Relaxed structures: amorphous SiO2/HfO2 with an oxide layer of 75% Ge and 25% Ag

Each slab has the added oxide between SiO2 below and HfO2 above. Learned potentials melted, quenched and relaxed it. DFT then relaxed only its middle, for up to 12 steps.

A slab (Ag2Ge6Hf24O109Si24), relaxed in r2SCAN:
165
Lattice="10.5 0 0 0 10.5 0 0 0 29" pbc="T T F"
O 7.487 4.775 5.14
O 4.785 4.361 5.249
O 6.222 2.207 5.412
O 2.153 3.563 5.609
O 9.976 4.324 5.573
O 9.567 6.902 5.605
Si 6.265 3.812 5.698
O 1.538 8.068 5.825
O 0.274 1.742 5.899
Si 8.825 5.439 5.903
O 9.984 9.557 5.994
O 6.051 10.086 5.972
O 8.296 1.01 6.066
Si 0.625 3.317 6.143
Si 3.409 4.463 6.132
O 2.889 5.972 6.154
O 4.306 8.141 6.229
Si 10.488 8.053 6.343
Si 6.728 1.001 6.396
Si 9.77 0.587 6.487
Si 2.859 7.511 6.594
Si 5.507 8.925 6.975
O 6.395 3.799 7.319
O 8.242 5.737 7.389
O 6.797 7.999 7.413
O 0.604 3.731 7.698
O 3.838 4.085 7.666
O 6.477 1.127 8.024
O 0.049 7.833 7.995
O 9.853 0.628 8.094
Si 7.15 6.618 8.206
O 2.609 7.785 8.177
Si 5.287 4.387 8.328
O 4.895 9.647 8.294
O 5.663 5.964 8.394
O 1.548 10.09 8.736
Si 1.303 8.464 8.842
Si 5.898 0.093 9.143
Si 0.446 0.683 9.288
Si 0.565 3.795 9.331
O 5.126 3.412 9.595
O 7.982 6.713 9.624
O 0.757 2.219 9.671
O 9.646 4.501 9.797
O 7.071 9.716 9.822
O 4.974 0.847 10.246
O 1.784 4.555 10.179
O 0.883 8.114 10.367
Si 8.459 5.409 10.489
O 0.071 0.102 10.739
Si 4.713 2.336 10.734
O 6.994 4.674 10.667
O 3.198 2.657 11.244
Si 2.795 4.235 11.441
Si 0.093 9.124 11.385
Si 7.582 9.655 11.387
O 7.811 0.784 11.616
O 4.279 5.014 11.602
O 9.02 8.828 11.589
Si 5.835 4.434 11.812
O 5.653 2.816 11.975
O 8.905 5.688 12.049
O 6.467 9.028 12.304
O 8.636 3.185 12.652
O 1.11 9.073 12.679
O 1.952 4.557 12.823
Si 8.324 1.606 12.883
Si 8.229 4.684 13.157
O 6.602 4.936 13.161
O 9.645 0.809 13.37
O 7.27 1.601 14.099
Ag 6.875 8.379 14.163
Ge 1.322 8.436 14.276
O 2.117 6.908 14.441
O 1.896 1.695 14.464
Ge 2.01 5.131 14.465
O 4.762 0.496 14.644
O 8.731 4.961 14.67
O 10.252 8.868 14.896
Hf 0.156 0.754 14.976
Ge 3.134 0.722 15.136
O 3.466 4.487 15.236
O 2.183 9.722 15.242
Ge 6.171 1.331 15.341
O 9.855 2.407 15.581
O 0.795 4.763 15.65
O 5.689 2.938 15.929
Ge 9.676 4.085 15.852
O 7.417 7.82 16.062
Ge 4.095 3.398 16.436
Hf 9.062 8.605 16.535
O 6.935 0.448 16.605
O 3.37 1.698 16.744
O 9.964 0.06 16.799
O 10.118 7.112 17.234
O 8.919 4.205 17.423
Ag 6.899 6.177 17.497
O 4.077 4.249 17.969
O 2.07 7.856 18.154
O 4.946 7.006 18.387
O 8.433 9.339 18.448
O 5.014 9.836 18.419
O 1.65 0.018 18.546
Hf 6.831 0.386 18.594
O 1.142 5.35 18.631
Hf 10.141 0.67 18.686
Hf 3.165 6.33 18.682
Si 10.35 6.402 18.657
Hf 3.529 0.717 18.777
O 5.423 1.845 18.937
O 0.359 2.495 18.873
O 8.332 1.741 19.079
O 8.793 6.06 19.161
Hf 8.628 3.828 19.385
Hf 1.659 8.833 19.84
O 3.083 2.327 19.878
Hf 4.878 3.523 19.856
Hf 1.488 3.702 19.922
O 0.04 7.493 19.891
Hf 5.103 8.384 19.927
O 6.752 4.229 20.055
Hf 8.427 8.102 20.097
O 3.287 4.837 20.322
O 6.72 7.272 20.324
O 3.254 7.467 20.327
O 6.793 9.855 20.384
O 3.375 10.014 20.405
O 10.316 10.02 20.355
O 10.205 4.44 20.498
O 1.527 3.516 22.036
O 5.029 3.513 22.034
O 8.524 3.515 22.033
O 1.531 8.766 22.04
O 5.024 8.764 22.034
O 8.526 8.764 22.036
O 1.526 0.794 22.232
O 5.025 0.793 22.233
O 8.526 0.791 22.23
O 1.527 6.044 22.23
O 5.027 6.042 22.228
O 8.527 6.043 22.231
Hf 3.276 4.93 22.517
Hf 6.776 4.93 22.517
Hf 10.276 4.931 22.518
Hf 3.275 10.179 22.522
Hf 6.774 10.18 22.518
Hf 10.276 10.181 22.521
Hf 1.526 2.267 23.62
Hf 5.026 2.267 23.621
Hf 8.525 2.268 23.618
Hf 1.528 7.515 23.622
Hf 5.027 7.516 23.618
Hf 8.527 7.516 23.621
O 3.274 1.12 24.047
O 6.776 1.121 24.043
O 10.275 1.122 24.045
O 3.277 3.562 23.992
O 6.776 3.564 23.994
O 10.273 3.563 23.992
O 3.278 6.369 24.043
O 6.777 6.371 24.042
O 10.277 6.37 24.045
O 3.28 8.811 23.998
O 6.774 8.813 23.993
O 10.275 8.812 23.996

A slab (Ag2Ge6Hf24O109Si24), relaxed in r2SCAN:
165
Lattice="10.5 0 0 0 10.5 0 0 0 29" pbc="T T F"
O 8.751 1.072 5.268
O 0.899 1.515 5.385
O 9.747 3.645 5.476
O 7.981 8.925 5.546
O 6.188 0.344 5.746
O 3.649 1.097 5.8
O 9.071 6.394 5.752
Si 9.928 2.061 5.856
Si 7.746 10.481 5.985
O 7.373 4.471 6.124
Si 8.949 4.845 6.257
Si 2.13 1.106 6.383
Si 8.864 7.868 6.427
O 10.311 8.581 6.506
Si 5.07 1.144 6.598
O 5.533 2.681 6.764
O 1.906 10.106 6.96
Si 6.373 3.944 7.275
O 9.815 1.931 7.485
O 2.064 2.247 7.517
O 8.029 0.079 7.591
O 5.334 5.141 7.616
Si 0.784 9.171 7.643
O 9.45 4.824 7.814
O 8.181 7.773 7.912
O 4.922 0.519 8.098
O 1.421 7.861 8.329
Si 9.256 0.728 8.424
O 7.304 3.575 8.569
O 10.433 10.126 8.655
O 3.167 4.187 8.765
Si 4.35 5.271 8.884
Si 2.384 2.801 8.98
O 3.718 6.763 8.964
Si 8.429 4.698 9.122
O 5.986 8.453 9.055
Si 7.467 7.733 9.313
Si 5.412 9.98 9.289
Si 2.262 7.246 9.536
O 7.679 6.11 9.615
O 3.419 1.898 9.842
O 0.999 2.84 9.886
O 8.824 0.986 9.956
O 5.193 4.979 10.229
O 4.082 9.899 10.2
O 6.445 0.243 10.271
O 1.583 5.989 10.276
O 8.219 8.811 10.267
O 9.28 4.145 10.369
O 2.142 8.378 10.675
Si 7.932 10.352 10.747
Si 3.487 0.715 10.915
Si 0.023 3.369 11.106
O 1.991 0.384 11.431
Si 5.11 4.426 11.717
Si 1.505 9.37 11.747
Si 1.279 5.872 11.874
O 10.418 9.453 11.854
O 0.952 4.321 12.039
O 6.076 3.146 12.144
O 3.743 3.604 12.122
O 4.333 1.033 12.282
O 9.876 2.437 12.3
O 10.489 6.731 12.291
O 7.482 7.207 12.351
O 8.114 10.386 12.358
O 5.259 5.558 12.812
O 2.556 6.365 12.754
Si 4.734 2.49 12.858
Si 9.467 9.882 13.105
O 4.652 8.08 13.246
O 2.163 8.933 13.163
Ge 6.028 7.003 13.279
Hf 8.993 6.653 13.529
Si 3.089 7.66 13.563
Ag 2.234 1.253 13.919
O 9.176 4.695 13.881
Ge 9.778 2.988 14.023
O 10.184 0.445 14.073
O 9.353 8.604 14.158
O 4.633 2.705 14.435
O 0.923 2.946 14.712
O 6.931 6.588 14.752
O 2.998 7.554 15.174
O 8.72 2.427 15.307
O 1.016 5.538 15.57
O 2.063 10.209 15.633
O 4.878 0.42 15.795
Hf 0.177 9.814 15.753
Ge 4.968 2.113 16.076
Ag 9.046 5.106 16.157
O 5.422 8.278 16.227
Hf 1.615 3.771 16.403
O 0.543 8.026 16.434
Hf 3.774 9.421 16.41
Ge 1.881 6.849 16.479
Ge 6.519 7.024 16.46
O 6.338 2.846 16.82
O 3.378 2.519 16.9
O 8.162 7.488 16.884
O 2.819 5.38 17.154
O 10.051 0.436 17.263
Hf 8.277 2.067 17.274
O 10.456 3.449 17.422
O 6.261 5.595 17.38
O 7.209 0.438 17.461
O 2.967 7.841 17.707
O 10.156 6.109 18.062
O 3.292 10.471 18.124
Ge 8.887 7.257 18.477
O 8.207 3.588 18.72
O 1.953 3.581 18.941
Hf 3.308 1.901 18.953
O 4.657 3.63 19.125
Hf 6.502 4.662 19.12
Hf 3.316 5.195 19.133
O 5.247 8.881 19.125
O 8.78 8.866 19.113
Hf 0.057 4.527 19.202
Hf 6.662 10.23 19.189
Hf 10.356 10.313 19.226
Hf 3.192 8.914 19.423
O 1.212 8.904 19.463
O 8.123 6.161 19.631
O 8.57 0.906 19.679
O 1.481 1.121 19.695
O 5.081 1.065 19.688
O 4.974 6.145 19.724
O 1.513 5.952 19.751
O 3.228 4.935 21.314
O 6.73 4.936 21.312
O 10.236 4.942 21.317
O 3.23 10.187 21.309
O 6.734 10.185 21.31
O 10.229 10.192 21.311
O 3.231 2.213 21.506
O 6.733 2.212 21.505
O 10.232 2.22 21.503
O 3.231 7.462 21.508
O 6.733 7.462 21.506
O 10.233 7.468 21.505
Hf 1.479 1.101 21.792
Hf 4.981 1.099 21.793
Hf 8.483 1.1 21.795
Hf 1.481 6.349 21.8
Hf 4.981 6.349 21.797
Hf 8.483 6.351 21.796
Hf 3.231 3.684 22.897
Hf 6.732 3.684 22.895
Hf 10.232 3.686 22.897
Hf 3.232 8.935 22.894
Hf 6.733 8.935 22.895
Hf 10.233 8.938 22.895
O 1.48 2.536 23.321
O 4.982 2.536 23.32
O 8.484 2.537 23.323
O 1.482 4.979 23.276
O 4.98 4.977 23.27
O 8.479 4.978 23.267
O 1.482 7.789 23.324
O 4.982 7.787 23.32
O 8.483 7.787 23.323
O 1.48 10.23 23.264
O 4.981 10.228 23.266
O 8.48 10.228 23.27

A slab (Ag2Ge6Hf24O109Si24), relaxed in r2SCAN:
165
Lattice="10.5 0 0 0 10.5 0 0 0 30" pbc="T T F"
O 8.5 3.417 5.386
O 6.526 1.433 5.904
Si 7.221 2.867 6.306
O 3.839 0.305 6.474
O 5.876 3.805 6.518
Si 9.366 3.855 6.775
Si 5.399 0.698 6.871
O 9.153 5.465 6.928
O 0.466 3.497 6.995
O 6.089 9.77 7.138
O 1.533 9.385 7.325
Si 2.679 0.043 7.622
O 3.312 3.668 7.619
O 8.234 2.994 7.658
O 7.688 7.738 7.716
Si 4.943 3.433 7.829
O 1.906 1.447 7.854
Si 1.785 3.06 7.921
Si 8.811 6.591 8.049
O 5.182 1.82 8.061
O 10.291 7.312 8.241
Si 6.584 8.789 8.306
Si 1.046 8.331 8.504
O 2.461 7.602 8.947
O 5.242 8.067 8.928
O 5.672 4.279 9.009
O 3.459 9.999 8.968
O 8.081 5.749 9.246
O 1.367 3.552 9.417
O 7.314 9.8 9.355
Si 3.756 8.474 9.5
O 0.505 9.265 9.718
Si 6.78 5.043 9.946
O 5.967 6.175 10.802
Si 7.571 9.997 10.924
Si 1.424 3.446 11.021
O 9.105 10.464 10.994
O 7.453 4.09 11.097
O 3.741 8.514 11.098
Si 10.469 9.611 11.172
O 6.493 0.57 11.448
O 2.888 2.93 11.475
O 1.105 4.921 11.623
O 0.347 2.435 11.694
O 7.434 8.614 11.839
O 10.13 8.191 11.916
O 0.963 10.473 12.106
Si 5.491 5.987 12.349
O 4.457 4.774 12.36
Si 7.902 4.501 12.609
O 9.224 5.51 12.623
Si 3.821 3.346 12.738
Si 4.001 8.609 12.694
Si 5.698 0.77 12.857
Si 0.412 1.303 12.881
O 4.928 2.18 12.875
Ge 8.704 7.941 12.854
Si 0.325 5.255 13.007
O 4.963 7.338 13.032
O 4.712 10.012 13.083
O 6.799 5.539 13.214
O 9.412 0.961 13.375
O 8.033 3.181 13.479
O 2.636 8.448 13.505
O 0.9 6.564 13.676
O 6.861 0.803 13.994
O 0.374 4.04 14.04
O 2.986 3.62 14.082
O 1.297 1.692 14.179
Si 8.218 1.71 14.151
O 8.562 7.89 14.502
Si 1.783 7.577 14.581
Si 1.575 3.202 14.797
O 2.75 6.649 15.539
O 0.792 8.451 15.469
Ag 6.895 7.109 15.612
O 8.622 1.763 15.687
O 3.657 1.666 15.957
O 6.232 2.965 16.041
O 3.861 9.012 16.01
O 1.505 3.6 16.334
Ag 6.956 9.885 16.39
Ge 3.834 7.394 16.741
Ge 3.573 0.081 16.781
Ge 7.806 2.809 16.842
Ge 4.652 2.881 16.805
O 8.699 4.276 16.775
O 3.98 4.509 16.863
Hf 10.036 8.256 17.016
O 5.418 6.744 17.078
O 8.991 9.928 17.276
O 8.495 7.065 17.373
O 1.978 0.067 17.487
O 5.161 0.29 17.526
Hf 1.848 4.956 17.822
O 0.408 6.417 17.777
O 3.153 6.736 18.241
O 7.828 1.958 18.381
Hf 9.028 5.408 18.378
O 5.043 2.919 18.549
Hf 5.093 5.196 18.628
O 0.227 4.119 18.858
O 7.069 4.663 18.859
O 0.219 8.972 18.857
O 3.514 9.186 19.028
Hf 8.981 0.063 19.23
O 7.031 9.562 19.212
O 3.205 4.517 19.297
Ge 1.873 10.361 19.28
Hf 5.14 0.009 19.526
O 0.424 0.964 19.526
O 3.193 1.045 19.734
O 5.378 6.8 19.953
O 8.817 6.787 20.069
Hf 7.115 2.941 20.244
Hf 3.494 7.695 20.349
Hf 10.463 2.804 20.418
Hf 3.722 2.887 20.411
Hf 7.103 7.962 20.417
Hf 0.116 7.749 20.483
O 5.615 1.535 20.631
O 8.686 1.54 20.586
O 1.768 6.712 20.558
O 8.838 4.043 20.833
O 1.766 9.316 20.828
O 5.368 4.108 20.851
O 8.92 9.216 20.867
O 1.805 3.382 20.977
O 5.267 9.083 20.963
O 0.085 2.813 22.527
O 3.582 2.805 22.528
O 7.079 2.809 22.531
O 0.083 8.063 22.528
O 3.584 8.057 22.519
O 7.083 8.061 22.524
O 0.085 0.089 22.714
O 3.585 0.084 22.722
O 7.085 0.088 22.717
O 0.082 5.34 22.725
O 3.583 5.331 22.715
O 7.085 5.336 22.718
Hf 1.83 4.221 23.01
Hf 5.333 4.216 23.009
Hf 8.834 4.223 23.012
Hf 1.834 9.471 23.006
Hf 5.335 9.47 23.006
Hf 8.835 9.472 23.006
Hf 0.085 1.556 24.108
Hf 3.584 1.554 24.112
Hf 7.085 1.554 24.112
Hf 0.084 6.81 24.113
Hf 3.584 6.805 24.103
Hf 7.084 6.807 24.107
O 1.832 0.406 24.535
O 5.337 0.407 24.534
O 8.835 0.406 24.534
O 1.83 2.848 24.485
O 5.329 2.849 24.488
O 8.836 2.848 24.482
O 1.836 5.659 24.536
O 5.334 5.658 24.53
O 8.831 5.66 24.541
O 1.836 8.1 24.479
O 5.333 8.099 24.477
O 8.833 8.101 24.48

A slab (Ag2Ge6Hf24O109Si24), relaxed in r2SCAN:
165
Lattice="10.5 0 0 0 10.5 0 0 0 29" pbc="T T F"
O 1.021 2.878 5.411
O 8.848 3.365 5.391
O 9.662 0.844 5.542
O 8.934 8.699 5.539
O 3.728 3.622 5.577
O 1.872 5.429 5.598
O 8.555 5.945 5.621
O 5.6 1.878 5.879
Si 10.038 2.383 5.931
O 6.349 4.383 5.873
Si 2.183 3.877 6.007
Si 7.954 4.515 6.137
O 3.03 7.819 6.225
Si 5.149 3.364 6.325
Si 9.135 7.288 6.34
Si 8.817 10.15 6.274
O 4.617 9.996 6.394
O 7.244 10.468 6.39
O 0.26 7.228 6.518
Si 1.817 6.752 6.553
Si 5.798 0.552 6.77
Si 4.233 8.568 7.06
O 5.679 7.827 7.255
O 10.024 2.492 7.559
O 2.139 3.711 7.628
O 8.223 7.359 7.699
O 8.171 4.303 7.753
O 9.385 9.998 7.775
O 4.959 3.397 7.953
O 2.187 6.271 8.065
O 5.723 0.973 8.352
Si 6.803 7.678 8.424
Si 9.48 3.697 8.501
O 0.044 4.913 8.604
O 3.749 8.803 8.574
O 1.15 9.013 8.572
Si 1.66 4.864 8.66
Si 5.325 2.33 9.114
Si 10.202 9.527 9.056
O 6.376 6.439 9.417
O 6.918 8.975 9.396
Si 2.504 9.3 9.43
O 2.43 0.37 9.898
O 9.201 3.27 10.003
O 9.366 8.482 9.993
O 10.443 0.235 10.132
O 2.221 4.658 10.18
O 6.489 2.199 10.285
O 4.157 2.4 10.278
O 2.573 8.355 10.718
Si 7.917 8.902 10.714
Si 1.213 0.811 10.943
Si 6.287 6.472 11.044
Si 5.28 1.897 11.404
O 0.638 2.27 11.416
Si 9.889 3.326 11.459
O 4.761 6.862 11.488
O 7.399 7.557 11.55
O 6.76 5.068 11.686
O 7.968 10.152 11.673
Si 1.913 4.871 11.773
O 0.246 4.701 11.852
Si 3.339 7.55 11.882
O 4.73 0.473 11.959
O 2.239 6.399 12.242
O 1.764 0.211 12.356
O 8.592 3.242 12.435
O 5.793 2.816 12.602
Si 7.064 3.82 12.673
O 2.808 3.998 12.837
Ag 9.927 6.8 12.784
Ge 3.386 10.372 12.941
O 3.555 8.634 13.068
Ag 9.358 9.582 13.108
O 6.964 4.169 14.229
O 0.238 8.434 14.204
O 3.504 0.794 14.425
Ge 2.77 4.334 14.611
O 0.987 4.405 14.642
O 6.057 1.593 14.907
O 5.316 9.62 14.963
O 9.089 5.818 15.091
O 6.471 6.568 15.197
Si 4.832 0.611 15.332
O 3.433 5.812 15.296
Ge 7.628 1.169 15.481
Ge 7.478 5.188 15.485
O 8.064 9.95 15.541
O 8.744 2.451 15.571
O 3.236 3.094 15.722
Ge 0.085 5.279 15.806
Ge 0.912 8.355 15.753
Hf 6.525 8.378 15.811
O 2.451 9.085 16.053
O 0.992 6.661 16.363
O 4.751 0.695 17.001
O 7.455 4.472 17.079
O 10.209 4.268 17.21
O 10.408 8.84 17.182
O 7.375 1.108 17.335
Hf 3.665 6.285 17.252
O 5.032 8.049 17.257
O 7.633 8.204 17.449
O 4.814 4.593 17.481
O 2.39 1.105 17.614
O 9.915 1.121 17.616
Hf 8.69 2.832 17.66
Hf 3.315 3.008 17.737
Hf 3.27 9.717 17.804
Hf 8.698 9.927 17.794
O 2.33 4.88 17.889
O 2.54 7.688 18.298
Hf 5.983 1.054 18.944
Hf 0.886 1.114 18.98
Hf 0.694 4.529 19.014
Hf 6.178 4.684 18.962
Hf 6.227 7.95 19.038
Hf 0.73 8.139 18.986
O 7.186 2.849 19.09
O 1.892 2.876 19.247
O 7.267 6.291 19.225
O 7.201 9.911 19.23
O 4.632 2.649 19.314
O 1.879 9.856 19.271
O 9.869 2.961 19.406
O 4.721 6.372 19.365
O 10.353 6.35 19.392
O 4.658 9.893 19.38
O 9.871 9.749 19.463
O 0.583 1.093 21.077
O 5.835 1.096 21.097
O 0.583 4.588 21.081
O 5.833 4.594 21.096
O 0.583 8.094 21.079
O 5.836 8.09 21.095
O 3.307 1.092 21.284
O 8.554 1.089 21.28
O 3.309 4.588 21.286
O 8.554 4.59 21.274
O 3.31 8.093 21.285
O 8.555 8.089 21.271
Hf 4.425 2.84 21.582
Hf 9.672 2.84 21.559
Hf 4.426 6.341 21.579
Hf 9.674 6.34 21.559
Hf 4.424 9.843 21.578
Hf 9.672 9.839 21.558
Hf 1.831 1.089 22.667
Hf 7.09 1.088 22.678
Hf 1.835 4.587 22.669
Hf 7.091 4.589 22.675
Hf 1.835 8.091 22.666
Hf 7.092 8.087 22.674
O 0.54 2.839 23.034
O 0.541 6.341 23.033
O 0.539 9.845 23.032
O 2.982 2.837 23.103
O 5.796 2.844 23.055
O 8.239 2.841 23.092
O 2.981 6.34 23.096
O 5.795 6.341 23.055
O 8.239 6.34 23.09
O 2.98 9.84 23.099
O 5.795 9.843 23.05
O 8.238 9.834 23.092

A slab (Ag2Ge6Hf24O109Si24), relaxed in r2SCAN:
165
Lattice="10.5 0 0 0 10.5 0 0 0 29" pbc="T T F"
O 0.058 4.29 5.129
O 0.013 8.662 5.121
O 9.067 2.102 5.237
O 8.322 10.027 5.2
O 1.52 6.485 5.372
O 8.272 7.332 5.395
O 6.614 1.457 5.519
O 2.605 4.09 5.494
O 2.578 8.879 5.461
O 8.034 4.657 5.591
Si 9.26 3.594 5.798
Si 1.286 8.006 5.849
Si 9.034 8.709 5.77
Si 8.101 0.973 5.874
Si 1.323 4.971 5.869
O 4.821 10.1 5.884
O 4.25 2.17 5.978
O 4.728 7.453 6.015
O 4.949 4.838 6.316
Si 3.943 8.838 6.311
Si 5.319 1.043 6.374
Si 3.852 3.66 6.406
Si 8.076 6.075 6.398
Si 5.199 6.271 7.021
O 6.773 6.34 7.282
O 9.481 3.463 7.415
O 9.126 8.83 7.395
O 8.233 0.871 7.496
O 1.112 4.947 7.497
O 9.29 6.03 7.48
O 1.049 8.034 7.462
O 3.565 8.89 7.89
O 5.707 0.946 7.964
O 3.523 3.583 7.966
Si 10.117 4.784 8.119
Si 10.39 8.672 8.398
O 4.507 6.543 8.468
Si 7.152 0.854 8.715
O 1.491 1.993 8.743
Si 4.028 7.921 9.129
O 0.402 10.062 9.096
Si 2.716 3.005 9.194
O 9.9 7.667 9.544
O 7.198 9.983 9.571
O 10.018 4.699 9.686
Si 0.676 1.014 9.752
O 7.331 1.937 9.925
O 2.677 7.731 10.012
O 5.37 8.278 9.96
O 2.199 4.255 10.097
O 9.813 1.699 10.207
O 3.677 2.121 10.175
Si 6.6 9.031 10.739
O 1.588 0.956 11.141
Si 8.486 2.019 11.096
Si 9.482 7.616 11.098
Si 9.616 4.672 11.243
O 8.02 8.344 11.257
O 8.47 3.594 11.54
Si 2.14 7.593 11.536
Si 2.993 1.748 11.602
O 9.133 6.143 11.642
Si 1.991 4.467 11.696
O 0.519 7.988 11.739
O 2.34 6.034 12.029
O 5.732 9.548 12.014
O 0.43 4.256 12.082
O 8.564 1.123 12.426
O 2.74 3.175 12.376
O 3.088 8.611 12.368
O 3.804 0.699 12.454
Si 4.296 9.68 12.803
Ag 0.566 10.314 12.86
O 7.915 9.583 13.773
Ge 8.394 0.778 14.279
Ag 9.011 4.05 14.383
O 4.46 9.54 14.353
O 7.482 2.304 14.548
O 10.191 6.076 14.688
O 0.655 8.916 14.656
O 10.079 0.88 14.901
O 2.884 5.774 15.019
Hf 1.456 7.096 15.229
O 5.573 4.221 15.312
Ge 7.383 8.973 15.309
Ge 6.132 2.645 15.718
O 2.273 0.505 15.807
Ge 0.709 10.253 15.848
O 5.041 1.329 15.865
O 7.726 0.099 16.013
O 5.942 8.284 15.996
Ge 9.383 6.358 16.239
O 8.451 7.869 16.182
Hf 3.991 10.07 16.239
O 2.678 8.323 16.276
Hf 4.207 5.27 16.385
O 8.428 4.964 16.578
O 0.473 6.796 17.034
O 6.945 2.781 17.367
O 3.962 3.678 17.477
O 0.43 9.616 17.484
O 5.765 6.038 17.649
O 5.672 10.065 17.744
O 3.228 6.393 17.892
Hf 6.675 8.018 17.949
Hf 7.32 0.795 18.011
O 1.56 2.561 18.306
Hf 2.046 8.063 18.274
O 3.263 9.657 18.341
O 9.255 1.167 18.407
Hf 7.204 4.699 18.365
O 8.129 6.654 18.508
O 8.03 9.385 18.645
Ge 3.122 3.025 18.859
O 10.226 4.451 18.966
Hf 10.421 2.482 19.378
O 5.35 8.032 19.415
Hf 9.917 9.843 19.396
O 0.286 8.005 19.537
Hf 4.405 6.139 19.563
Hf 4.758 10.258 19.634
O 3.739 1.633 19.732
O 5.713 4.548 19.717
Hf 9.688 6.185 19.704
O 6.494 0.946 19.823
O 2.951 4.465 19.969
O 0.784 0.581 20.107
O 8.115 4.777 20.207
O 2.775 7.375 20.216
O 8.9 2.114 20.992
O 0.87 2.748 21.213
O 0.536 5.903 21.323
O 3.668 10.104 21.289
O 8.798 6.991 21.401
O 5.381 6.205 21.517
O 8.97 9.822 21.456
O 6.286 9.58 21.598
Hf 2.174 1.029 21.798
Hf 1.889 4.374 21.763
Hf 6.873 4.687 21.784
Hf 7.315 0.925 21.866
O 6.178 2.765 21.938
Hf 1.781 7.636 22.02
O 1.323 9.605 22.134
O 3.201 2.925 22.29
Hf 7.452 8.109 22.545
Hf 9.872 2.61 22.708
O 8.506 4.105 22.83
O 2.817 5.831 22.769
Hf 9.661 5.918 22.925
Hf 4.66 9.745 23.001
O 7.383 6.181 23.232
O 3.364 8.159 23.227
Hf 10.045 9.889 23.167
O 0.693 1.161 23.319
Hf 4.671 6.418 23.332
O 8.695 1.067 23.374
Hf 4.787 2.516 23.371
O 0.469 4.299 23.351
O 0.244 7.578 23.411
O 3.466 0.807 23.531
O 5.979 0.826 23.491
O 5.118 4.466 23.846
O 5.749 8.131 23.765
O 8.511 8.867 23.938
